Relaxed structures from a DFT study of interstitial B at the intrinsic stacking fault on (111) in Au (Fm-3m)

They can include metastable forms, forms that only their symmetry keeps from distorting, and reference structures, such as a clean host or a free molecule. Many lattices were held, and may come from another functional. Learned potentials proposed many of the starting structures, and made any amorphous part.

A periodic cell with the fault and a point defect at one site (132 Au and 1 B atoms), relaxed in r2SCAN:
133
Lattice="8.7537 -5.054 0 0 10.108 0 0 0 26.2549" pbc="T T T"
Au 1.46 -0.843 2.35
Au 0.001 1.685 2.35
Au 7.295 4.211 2.35
Au 5.836 -3.369 2.354
Au 4.378 -0.843 2.356
Au 7.296 -0.842 2.356
Au 2.919 1.685 2.354
Au 5.836 1.684 2.356
Au 1.46 4.212 2.356
Au 4.377 4.211 2.356
Au 0.001 6.738 2.354
Au 2.919 6.738 2.356
Au 7.296 -4.212 4.723
Au 2.917 -1.684 4.729
Au 5.835 -1.684 4.732
Au 1.46 0.842 4.723
Au 4.379 0.843 4.732
Au 7.296 0.84 4.732
Au 0.001 3.367 4.729
Au 2.92 3.37 4.732
Au 5.838 3.37 4.729
Au 1.459 5.894 4.732
Au 4.376 5.897 4.732
Au 0.001 8.423 4.723
Au 4.371 -2.523 7.108
Au 7.291 -2.529 7.101
Au 0.001 0 7.097
Au 2.919 0.005 7.101
Au 5.837 0 7.112
Au 1.464 2.525 7.101
Au 4.385 2.531 7.108
Au 7.3 2.523 7.101
Au 0.001 5.045 7.108
Au 2.919 5.054 7.112
Au 5.836 5.059 7.101
Au 1.456 7.577 7.101
Au 5.813 -3.356 9.481
Au 7.289 -0.855 9.487
Au 1.461 -0.844 9.468
Au 4.37 -0.831 9.487
Au 0.001 1.686 9.468
Au 2.943 1.698 9.481
Au 5.851 1.685 9.487
Au 1.466 4.199 9.487
Au 4.385 4.223 9.487
Au 7.294 4.21 9.468
Au 0.001 6.711 9.481
Au 2.904 6.739 9.487
Au 7.218 -4.167 11.833
Au 1.537 0.887 11.833
Au 0.001 8.333 11.833
Au 2.931 -1.692 11.879
Au 5.821 -1.668 11.894
Au 4.4 0.847 11.894
Au 7.289 0.82 11.894
Au 0.001 3.383 11.879
Au 2.935 3.386 11.894
Au 5.824 3.362 11.879
Au 1.466 5.874 11.894
Au 4.355 5.901 11.894
B 0.001 0 13.106
Au 5.824 -3.362 14.333
Au 4.4 -0.848 14.318
Au 7.289 -0.82 14.318
Au 2.931 1.691 14.333
Au 5.821 1.667 14.318
Au 1.466 4.234 14.318
Au 4.355 4.206 14.318
Au 0.001 6.724 14.333
Au 2.935 6.721 14.318
Au 1.537 -0.887 14.379
Au 0.001 1.774 14.379
Au 7.218 4.167 14.379
Au 7.294 -4.211 16.744
Au 2.943 -1.699 16.731
Au 5.851 -1.686 16.725
Au 1.461 0.843 16.744
Au 4.37 0.83 16.725
Au 7.289 0.855 16.725
Au 0.001 3.397 16.731
Au 2.904 3.368 16.725
Au 5.813 3.355 16.731
Au 1.466 5.909 16.725
Au 4.385 5.884 16.725
Au 0.001 8.421 16.744
Au 4.385 -2.531 19.104
Au 7.3 -2.524 19.111
Au 0.001 0 19.115
Au 2.919 -0.005 19.111
Au 5.837 0 19.1
Au 1.456 2.53 19.111
Au 4.371 2.523 19.104
Au 7.291 2.528 19.111
Au 5.836 5.049 19.111
Au 0.001 5.062 19.104
Au 2.919 5.054 19.1
Au 1.464 7.582 19.111
Au 5.838 -3.371 21.483
Au 1.46 -0.843 21.489
Au 4.379 -0.844 21.48
Au 7.296 -0.841 21.48
Au 0.001 1.684 21.489
Au 2.917 1.683 21.483
Au 5.835 1.684 21.48
Au 1.459 4.213 21.48
Au 4.376 4.21 21.48
Au 7.296 4.211 21.489
Au 0.001 6.74 21.483
Au 2.92 6.738 21.48
Au 7.295 -4.212 23.862
Au 2.919 -1.685 23.858
Au 5.836 -1.685 23.856
Au 1.46 0.842 23.862
Au 4.378 0.842 23.856
Au 7.296 0.841 23.856
Au 0.001 3.37 23.858
Au 2.919 3.369 23.856
Au 5.836 3.369 23.858
Au 1.46 5.895 23.856
Au 4.377 5.896 23.856
Au 0.001 8.422 23.862
Au 4.378 -2.527 26.233
Au 7.295 -2.526 26.233
Au 0.001 0 26.233
Au 2.92 0 26.233
Au 5.837 0 26.233
Au 1.46 2.528 26.233
Au 4.378 2.527 26.233
Au 7.295 2.525 26.233
Au 0.001 5.054 26.233
Au 2.919 5.054 26.233
Au 5.835 5.054 26.233
Au 1.46 7.579 26.233

A periodic cell with the fault and a point defect at one site (132 Au and 1 B atoms), relaxed in r2SCAN:
133
Lattice="8.7537 -5.054 0 0 10.108 0 0 0 26.2549" pbc="T T T"
Au 5.836 -3.37 2.362
Au 1.459 -0.842 2.362
Au 4.378 -0.841 2.362
Au 7.295 -0.842 2.362
Au 0.001 1.686 2.365
Au 2.917 1.686 2.365
Au 5.836 1.684 2.362
Au 1.459 4.211 2.365
Au 4.377 4.212 2.362
Au 7.294 4.213 2.362
Au 0.001 6.74 2.362
Au 2.917 6.74 2.362
Au 7.296 -4.211 4.737
Au 2.918 -1.683 4.736
Au 5.837 -1.685 4.736
Au 1.459 0.842 4.74
Au 4.376 0.843 4.737
Au 7.296 0.842 4.736
Au 0 3.37 4.74
Au 2.919 3.37 4.74
Au 5.835 3.369 4.736
Au 1.459 5.895 4.737
Au 4.376 5.896 4.736
Au 0 8.425 4.736
Au 4.377 -2.527 7.107
Au 7.294 -2.527 7.114
Au -0.001 0 7.114
Au 2.919 0 7.114
Au 5.836 0 7.107
Au 1.459 2.527 7.112
Au 4.378 2.527 7.114
Au 7.295 2.527 7.107
Au 0 5.055 7.114
Au 2.918 5.055 7.114
Au 5.836 5.054 7.107
Au 1.459 7.581 7.107
Au 8.75 -3.371 9.485
Au 4.383 -0.846 9.485
Au 7.293 -0.841 9.483
Au 2.922 1.683 9.485
Au 5.842 1.682 9.485
Au 1.459 4.217 9.485
Au 4.379 4.213 9.483
Au 7.289 4.208 9.485
Au 0 6.746 9.485
Au 2.918 6.746 9.485
Au 5.83 6.736 9.485
Au 1.459 9.264 9.483
Au 2.924 -1.669 11.877
Au 5.847 -1.698 11.877
Au 1.459 0.844 11.856
Au 4.408 0.825 11.868
Au 7.312 0.84 11.877
Au 0.001 3.369 11.856
Au 2.917 3.369 11.856
Au 5.826 3.356 11.877
Au 8.748 3.385 11.877
Au 1.459 5.932 11.868
Au 4.36 5.894 11.877
Au 7.264 5.879 11.868
Au 8.663 -3.422 14.221
Au 3.009 1.632 14.221
Au 1.459 4.317 14.221
Au 4.401 -0.863 14.3
Au 7.289 -0.838 14.287
Au 5.866 1.675 14.3
Au 8.748 1.716 14.3
Au 4.384 4.216 14.287
Au 7.271 4.191 14.3
Au 5.806 6.729 14.3
Au 2.924 6.77 14.3
Au 1.459 9.258 14.287
B 1.459 2.527 15.448
Au 5.824 -1.684 16.717
Au 4.393 0.834 16.719
Au 7.288 0.853 16.717
Au 5.849 3.37 16.717
Au 8.748 3.359 16.717
Au 1.459 5.914 16.719
Au 4.384 5.907 16.717
Au 7.28 5.888 16.719
Au 2.924 8.413 16.717
Au 8.698 -1.652 16.765
Au 1.459 0.778 16.765
Au 2.974 3.402 16.765
Au 4.377 -2.527 19.113
Au 7.281 -2.53 19.125
Au 2.928 -0.01 19.125
Au 5.839 -0.001 19.109
Au 8.75 0.014 19.125
Au 1.459 2.527 19.141
Au 4.391 2.524 19.125
Au 7.295 2.527 19.113
Au 8.744 5.044 19.125
Au 2.922 5.068 19.125
Au 5.834 5.053 19.109
Au 1.459 7.584 19.109
Au 8.75 -3.371 21.497
Au 1.459 -0.841 21.496
Au 4.384 -0.845 21.495
Au 7.296 -0.843 21.496
Au 2.922 1.683 21.497
Au 5.842 1.681 21.495
Au 1.459 4.217 21.497
Au 4.376 4.211 21.496
Au 7.288 4.209 21.495
Au 0.001 6.746 21.495
Au 2.917 6.746 21.495
Au 5.83 6.735 21.495
Au 7.294 -4.212 23.868
Au 2.919 -1.681 23.87
Au 5.838 -1.687 23.87
Au 1.459 0.843 23.87
Au 4.378 0.842 23.868
Au 7.298 0.842 23.87
Au 0 3.37 23.87
Au 2.918 3.37 23.87
Au 5.834 3.367 23.87
Au 8.753 3.373 23.87
Au 1.459 5.898 23.868
Au 4.374 5.896 23.87
Au 4.377 -2.527 26.243
Au 7.296 -2.528 26.245
Au 0 0.002 26.245
Au 2.919 0.002 26.245
Au 5.838 -0.001 26.24
Au 1.459 2.527 26.243
Au 4.376 2.526 26.245
Au 7.295 2.527 26.243
Au 0.002 5.054 26.245
Au 2.917 5.054 26.245
Au 5.835 5.053 26.24
Au 1.459 7.583 26.24

A periodic cell with the fault and a point defect at one site (132 Au and 1 B atoms), relaxed in r2SCAN:
133
Lattice="8.7537 -5.054 0 0 10.108 0 0 0 26.2549" pbc="T T T"
Au 5.837 -3.37 2.357
Au 1.46 -0.841 2.357
Au 4.378 -0.842 2.358
Au 7.296 -0.842 2.357
Au 0.001 1.684 2.357
Au 2.918 1.684 2.357
Au 5.836 1.684 2.357
Au 1.46 4.213 2.358
Au 4.377 4.212 2.357
Au 7.295 4.212 2.358
Au 0 6.74 2.357
Au 2.919 6.74 2.357
Au 7.296 -4.211 4.734
Au 2.918 -1.684 4.734
Au 5.837 -1.685 4.732
Au 1.46 0.843 4.735
Au 4.376 0.843 4.734
Au 7.295 0.843 4.734
Au 0.001 3.369 4.734
Au 2.918 3.369 4.734
Au 5.836 3.369 4.732
Au 1.46 5.897 4.732
Au 4.377 5.897 4.734
Au 0.001 8.424 4.734
Au 4.379 -2.525 7.104
Au 7.302 -2.531 7.111
Au 0.002 0.001 7.113
Au 2.917 0.001 7.113
Au 5.836 -0.002 7.104
Au 1.46 2.525 7.113
Au 4.371 2.523 7.111
Au 7.294 2.529 7.104
Au 0.003 5.055 7.104
Au 2.917 5.055 7.104
Au 5.837 5.052 7.104
Au 1.46 7.589 7.111
Au 5.841 -3.369 9.473
Au 1.46 -0.824 9.511
Au 4.378 -0.842 9.48
Au 7.297 -0.846 9.473
Au 0.016 1.676 9.511
Au 2.903 1.676 9.511
Au 5.832 1.685 9.473
Au 1.46 4.212 9.48
Au 4.376 4.208 9.473
Au 7.295 4.212 9.48
Au 0.003 6.742 9.473
Au 2.916 6.742 9.473
Au 2.936 -1.695 11.859
Au 5.838 -1.685 11.862
Au 4.396 0.833 11.859
Au 7.295 0.843 11.854
Au 0 3.39 11.859
Au 2.919 3.39 11.859
Au 5.835 3.369 11.862
Au 8.737 3.359 11.859
Au 1.46 5.898 11.862
Au 4.377 5.897 11.854
Au 7.277 5.887 11.859
Au 1.46 0.843 12.008
Au 5.663 -3.24 14.311
Au 8.42 -3.176 14.296
Au 4.271 -0.78 14.308
Au 7.097 -0.756 14.311
B 1.46 0.843 14.265
Au 6.01 1.814 14.311
Au 3.252 1.878 14.296
Au 1.46 4.089 14.308
Au 4.576 4.298 14.311
Au 7.402 4.274 14.308
Au 0.025 6.524 14.311
Au 2.894 6.524 14.311
Au 1.46 8.88 14.296
Au 1.46 0.843 16.551
Au 5.821 -1.675 16.745
Au 8.743 -1.671 16.74
Au 4.395 0.846 16.74
Au 2.93 3.383 16.74
Au 5.852 3.378 16.745
Au 8.749 3.353 16.74
Au 1.46 5.879 16.745
Au 7.278 5.9 16.74
Au 2.924 8.407 16.74
Au 7.295 0.843 16.755
Au 4.377 5.897 16.755
Au 4.374 -2.521 19.121
Au 7.297 -2.528 19.114
Au 0.021 0.012 19.078
Au 2.898 0.012 19.078
Au 5.83 0 19.121
Au 1.46 2.504 19.078
Au 4.375 2.526 19.114
Au 7.299 2.533 19.121
Au 0.004 5.049 19.121
Au 2.916 5.049 19.121
Au 5.843 5.054 19.121
Au 1.46 7.584 19.114
Au 5.837 -3.367 21.488
Au 1.46 -0.839 21.481
Au 4.37 -0.837 21.483
Au 7.294 -0.843 21.488
Au 0.004 1.683 21.481
Au 2.915 1.683 21.481
Au 5.836 1.687 21.488
Au 1.46 4.203 21.483
Au 4.379 4.211 21.488
Au 7.303 4.216 21.483
Au 0.002 6.738 21.488
Au 2.917 6.738 21.488
Au 7.295 -4.21 23.859
Au 2.918 -1.685 23.859
Au 5.836 -1.684 23.86
Au 1.46 0.843 23.861
Au 4.378 0.844 23.859
Au 7.295 0.843 23.862
Au 0 3.369 23.859
Au 2.919 3.369 23.859
Au 5.837 3.37 23.86
Au 1.46 5.896 23.86
Au 4.377 5.897 23.862
Au 0.001 8.423 23.859
Au 4.377 -2.526 26.236
Au 7.295 -2.527 26.238
Au 0 0 26.235
Au 2.919 0 26.235
Au 5.835 0 26.236
Au 1.46 2.528 26.235
Au 4.377 2.527 26.238
Au 7.296 2.528 26.236
Au 0.001 5.054 26.236
Au 2.918 5.054 26.236
Au 5.837 5.054 26.236
Au 1.46 7.581 26.238

A periodic cell with the fault and a point defect at one site (132 Au and 1 B atoms), relaxed in r2SCAN:
133
Lattice="8.7537 -5.054 0 0 10.108 0 0 0 26.2549" pbc="T T T"
Au 4.378 -2.523 -0.002
Au 7.297 -2.529 -0.002
Au 2.918 0.001 -0.001
Au 1.459 2.528 -0.001
Au 4.377 2.528 -0.001
Au 7.293 2.525 -0.002
Au 0.004 5.055 -0.002
Au 5.833 5.055 -0.002
Au 1.458 7.585 -0.002
Au 5.836 -3.368 2.372
Au 1.458 -0.84 2.373
Au 4.378 -0.84 2.373
Au 7.297 -0.842 2.368
Au 0.001 1.684 2.373
Au 2.918 1.686 2.371
Au 5.835 1.684 2.373
Au 1.461 4.213 2.373
Au 4.375 4.213 2.373
Au 7.293 4.212 2.368
Au 0 6.74 2.372
Au 2.918 6.742 2.368
Au 7.295 -4.212 4.745
Au 2.918 -1.683 4.745
Au 5.837 -1.683 4.745
Au 1.46 0.844 4.748
Au 4.376 0.844 4.748
Au 7.295 0.842 4.745
Au 0 3.37 4.745
Au 2.918 3.369 4.748
Au 5.836 3.37 4.745
Au 1.46 5.898 4.745
Au 4.376 5.898 4.745
Au -0.001 8.425 4.745
Au 4.377 -2.524 7.118
Au 7.296 -2.526 7.118
Au 0.001 0.001 7.12
Au 2.918 0.001 7.122
Au 5.836 0.001 7.12
Au 1.459 2.528 7.122
Au 4.378 2.528 7.122
Au 7.294 2.528 7.118
Au 0.001 5.054 7.118
Au 2.918 5.055 7.12
Au 5.835 5.054 7.118
Au 1.46 7.584 7.118
Au 5.836 -3.368 9.487
Au 1.459 -0.841 9.496
Au 4.378 -0.841 9.496
Au 7.297 -0.842 9.491
Au 0 1.686 9.496
Au 2.918 1.686 9.493
Au 5.837 1.686 9.496
Au 1.459 4.213 9.496
Au 4.377 4.213 9.496
Au 7.293 4.212 9.491
Au 0 6.74 9.487
Au 2.918 6.742 9.491
Au 2.918 -1.683 11.882
Au 5.842 -1.686 11.874
Au 1.456 0.842 11.877
Au 4.38 0.842 11.877
Au 7.3 0.84 11.874
Au 0.001 3.37 11.882
Au 2.918 3.374 11.877
Au 5.836 3.37 11.882
Au 8.748 3.368 11.874
Au 1.46 5.904 11.874
Au 4.376 5.904 11.874
Au 7.29 5.893 11.874
Au 5.836 -3.368 14.276
Au 8.737 -3.362 14.267
Au 4.38 -0.859 14.267
Au 7.292 -0.839 14.287
Au 2.918 1.686 14.251
Au 5.853 1.692 14.267
Au 1.446 4.224 14.267
Au 4.391 4.224 14.267
Au 7.298 4.215 14.287
Au 0 6.74 14.276
Au 2.918 6.736 14.287
Au 1.456 9.249 14.267
Au 1.386 0.801 16.623
Au 4.45 0.801 16.623
Au 2.918 3.455 16.623
Au 5.852 -1.7 16.689
Au 8.746 -1.679 16.688
Au 7.317 0.837 16.689
Au 5.844 3.375 16.688
Au 8.738 3.354 16.689
Au 1.453 5.92 16.689
Au 4.383 5.92 16.689
Au 7.273 5.891 16.689
Au 2.918 8.415 16.688
B 2.918 1.686 17.883
Au 7.278 -2.524 19.1
Au 5.85 -0.007 19.103
Au 8.744 0.015 19.1
Au 7.312 2.53 19.1
Au 8.74 5.047 19.103
Au 2.918 5.071 19.103
Au 5.846 5.069 19.1
Au 1.452 7.567 19.1
Au 4.384 7.567 19.1
Au 2.918 -0.073 19.167
Au 1.395 2.565 19.167
Au 4.442 2.565 19.167
Au 5.836 -3.368 21.497
Au 8.737 -3.373 21.513
Au 4.39 -0.853 21.513
Au 7.299 -0.843 21.493
Au 2.918 1.686 21.531
Au 5.853 1.681 21.513
Au 1.455 4.23 21.513
Au 4.381 4.23 21.513
Au 7.291 4.211 21.493
Au 0 6.74 21.497
Au 2.918 6.744 21.493
Au 1.446 9.255 21.513
Au 2.918 -1.682 23.88
Au 5.843 -1.687 23.879
Au 1.455 0.841 23.883
Au 4.381 0.841 23.883
Au 7.301 0.839 23.879
Au 0.001 3.37 23.88
Au 2.918 3.375 23.883
Au 5.835 3.37 23.88
Au 8.747 3.367 23.879
Au 1.46 5.905 23.879
Au 4.376 5.905 23.879
Au 7.289 5.893 23.879
Au 8.753 -5.053 26.252
Au 5.837 0.001 26.252
Au 2.918 5.056 26.252

A periodic cell with the fault and a point defect at one site (132 Au and 1 B atoms), relaxed in r2SCAN:
133
Lattice="8.7537 -5.054 0 0 10.108 0 0 0 26.2549" pbc="T T T"
Au 5.85 -0.008 -0.002
Au 8.739 5.046 -0.002
Au 2.918 5.071 -0.002
Au 2.918 -0.078 0.06
Au 1.391 2.566 0.06
Au 4.445 2.566 0.06
Au 5.836 -3.369 2.394
Au 8.738 -3.373 2.409
Au 4.388 -0.854 2.409
Au 7.297 -0.843 2.391
Au 2.918 1.685 2.426
Au 5.852 1.681 2.409
Au 1.454 4.228 2.409
Au 4.382 4.228 2.409
Au 7.293 4.211 2.391
Au 0 6.739 2.394
Au 2.918 6.741 2.391
Au 1.448 9.254 2.409
Au 2.918 -1.684 4.777
Au 5.842 -1.687 4.776
Au 1.455 0.84 4.779
Au 4.381 0.84 4.779
Au 7.3 0.839 4.776
Au 0.001 3.369 4.777
Au 2.918 3.374 4.779
Au 5.835 3.369 4.777
Au 8.748 3.367 4.776
Au 1.46 5.903 4.776
Au 4.376 5.903 4.776
Au 7.289 5.893 4.776
Au 4.378 -2.525 7.15
Au 7.296 -2.528 7.15
Au -0.001 0 7.149
Au 5.836 0 7.149
Au 7.293 2.525 7.15
Au 0.002 5.054 7.15
Au 2.918 5.055 7.149
Au 5.834 5.054 7.15
Au 1.458 7.583 7.15
Au 2.918 0 7.15
Au 1.459 2.527 7.15
Au 4.377 2.527 7.15
Au 5.836 -3.369 9.522
Au 1.459 -0.841 9.523
Au 4.377 -0.841 9.523
Au 7.296 -0.843 9.52
Au 0 1.684 9.523
Au 2.918 1.685 9.522
Au 5.835 1.684 9.523
Au 1.46 4.212 9.523
Au 4.376 4.212 9.523
Au 7.294 4.211 9.52
Au 0 6.739 9.522
Au 2.918 6.74 9.52
Au 7.295 -4.212 11.905
Au 2.918 -1.685 11.906
Au 5.836 -1.684 11.905
Au 1.46 0.843 11.906
Au 4.376 0.843 11.906
Au 7.294 0.842 11.905
Au -0.001 3.37 11.906
Au 2.918 3.369 11.906
Au 5.836 3.37 11.906
Au 1.46 5.896 11.905
Au 4.376 5.896 11.905
Au 0 8.424 11.905
Au 5.836 -3.369 14.301
Au 1.46 -0.842 14.3
Au 4.376 -0.842 14.3
Au 7.294 -0.842 14.303
Au 0 1.686 14.3
Au 2.918 1.685 14.301
Au 5.836 1.686 14.3
Au 1.459 4.211 14.3
Au 4.377 4.211 14.3
Au 7.295 4.212 14.303
Au 0 6.739 14.301
Au 2.918 6.738 14.303
Au 7.296 -4.21 16.684
Au 2.918 -1.685 16.685
Au 5.834 -1.684 16.684
Au 1.459 0.843 16.684
Au 4.377 0.843 16.684
Au 7.294 0.844 16.684
Au 0 3.37 16.685
Au 2.918 3.369 16.684
Au 5.836 3.37 16.685
Au 1.458 5.895 16.684
Au 4.378 5.895 16.684
Au 0.002 8.424 16.684
Au 7.289 -2.523 19.057
Au 0.001 0.001 19.056
Au 2.918 -0.004 19.055
Au 5.835 0.001 19.056
Au 8.748 0.003 19.057
Au 1.455 2.529 19.055
Au 4.381 2.529 19.055
Au 7.3 2.531 19.057
Au 2.918 5.053 19.056
Au 5.842 5.057 19.057
Au 1.46 7.575 19.057
Au 4.376 7.575 19.057
Au 5.836 -3.369 21.438
Au 8.738 -3.365 21.424
Au 4.381 -0.858 21.424
Au 7.293 -0.841 21.443
Au 2.918 1.685 21.411
Au 5.852 1.689 21.424
Au 1.448 4.224 21.424
Au 4.388 4.224 21.424
Au 7.297 4.213 21.443
Au 0 6.739 21.438
Au 2.918 6.737 21.443
Au 1.454 9.25 21.424
Au 5.85 -1.699 23.838
Au 8.742 -1.677 23.834
Au 1.389 0.802 23.774
Au 4.447 0.802 23.774
Au 7.314 0.838 23.838
Au 5.848 3.377 23.834
Au 8.74 3.355 23.838
Au 2.918 3.451 23.774
Au 1.453 5.916 23.838
Au 4.383 5.916 23.838
Au 7.275 5.892 23.838
Au 2.918 8.41 23.834
B 2.918 1.685 25.041
Au 7.277 -2.524 26.25
Au 8.742 0.014 26.25
Au 7.313 2.53 26.25
Au 5.847 5.068 26.25
Au 1.453 7.564 26.25
Au 4.383 7.564 26.25

A periodic cell with the fault and a point defect at one site (132 Au and 1 B atoms), relaxed in r2SCAN:
133
Lattice="8.7537 -5.054 0 0 10.108 0 0 0 26.2549" pbc="T T T"
B 2.908 1.673 0.637
Au 5.837 -3.369 2.38
Au 8.752 -3.354 2.385
Au 4.368 -0.853 2.386
Au 7.272 -0.829 2.376
Au 5.843 1.699 2.385
Au 1.446 4.21 2.386
Au 4.393 4.21 2.386
Au 7.321 4.226 2.376
Au 0.001 6.739 2.38
Au 2.919 6.712 2.376
Au 1.472 9.256 2.386
Au 2.922 1.688 2.684
Au 2.921 -1.675 4.771
Au 5.848 -1.686 4.763
Au 7.306 0.839 4.762
Au 0.009 3.368 4.771
Au 5.834 3.369 4.77
Au 8.748 3.368 4.762
Au 1.463 5.909 4.763
Au 4.379 5.909 4.762
Au 7.29 5.894 4.762
Au 1.424 0.824 4.881
Au 4.418 0.824 4.881
Au 2.922 3.416 4.882
Au 4.386 -2.515 7.144
Au 7.302 -2.535 7.144
Au 7.293 2.519 7.143
Au 0.014 5.058 7.144
Au 5.828 5.058 7.144
Au 1.455 7.593 7.144
Au 2.921 -0.006 7.197
Au 5.87 -0.015 7.179
Au 1.454 2.534 7.197
Au 4.388 2.534 7.198
Au 8.726 5.039 7.179
Au 2.921 5.092 7.179
Au 5.838 -3.367 9.524
Au 8.749 -3.373 9.538
Au 4.387 -0.843 9.537
Au 7.311 -0.848 9.532
Au 5.844 1.681 9.538
Au 1.463 4.222 9.538
Au 4.377 4.222 9.538
Au 7.283 4.205 9.532
Au 0.002 6.74 9.524
Au 2.92 6.756 9.532
Au 1.453 9.265 9.537
Au 2.92 1.686 9.551
Au 2.919 -1.681 11.917
Au 5.839 -1.684 11.913
Au 1.457 0.842 11.918
Au 4.38 0.842 11.918
Au 7.297 0.842 11.914
Au 0.003 3.369 11.917
Au 2.919 3.373 11.918
Au 5.834 3.369 11.917
Au 8.752 3.37 11.913
Au 1.46 5.9 11.913
Au 4.377 5.9 11.913
Au 7.294 5.896 11.913
Au 8.751 -3.371 14.309
Au 4.378 -0.843 14.309
Au 7.295 -0.843 14.307
Au 2.917 1.684 14.304
Au 5.836 1.683 14.309
Au 8.752 1.684 14.31
Au 1.458 4.213 14.309
Au 4.375 4.213 14.309
Au 7.292 4.211 14.307
Au 2.917 6.74 14.307
Au 5.835 6.738 14.31
Au 1.456 9.265 14.309
Au 5.833 -1.686 16.689
Au 8.75 -1.686 16.689
Au 1.458 0.841 16.685
Au 4.372 0.841 16.685
Au 7.291 0.84 16.69
Au 2.915 3.365 16.685
Au 5.833 3.368 16.689
Au 8.75 3.368 16.69
Au 1.457 5.894 16.689
Au 4.373 5.894 16.69
Au 7.292 5.893 16.69
Au 2.915 8.421 16.689
Au 7.289 -2.531 19.059
Au 0 -0.001 19.053
Au 2.913 -0.003 19.057
Au 5.825 -0.001 19.053
Au 8.749 -0.003 19.059
Au 1.455 2.522 19.057
Au 4.371 2.522 19.057
Au 7.29 2.522 19.059
Au 2.913 5.043 19.053
Au 5.83 5.051 19.059
Au 1.453 7.577 19.059
Au 4.373 7.577 19.059
Au 8.747 -3.368 21.427
Au 4.364 -0.852 21.427
Au 7.263 -0.833 21.414
Au 2.911 1.679 21.437
Au 5.829 1.687 21.428
Au 8.747 1.678 21.436
Au 1.446 4.201 21.427
Au 4.377 4.202 21.428
Au 7.313 4.22 21.415
Au 2.912 6.704 21.415
Au 5.829 6.733 21.437
Au 1.459 9.256 21.427
Au 7.312 -4.185 23.817
Au 5.788 -1.687 23.816
Au 8.669 -1.647 23.762
Au 1.454 0.836 23.799
Au 4.368 0.837 23.8
Au 7.263 0.87 23.816
Au 2.912 3.36 23.801
Au 5.905 3.406 23.765
Au 1.435 5.851 23.815
Au 4.387 5.85 23.816
Au 2.911 8.326 23.761
Au 0.034 8.421 23.817
Au 2.914 -0.242 26.125
Au 1.253 2.639 26.127
Au 4.569 2.635 26.131
Au 7.201 -2.47 26.221
Au 0.05 0.026 26.219
Au 5.778 0.025 26.219
Au 8.651 0.042 26.22
Au 7.378 2.584 26.222
Au 2.913 4.986 26.22
Au 5.929 5.093 26.222
Au 1.463 7.466 26.22
Au 4.364 7.465 26.22
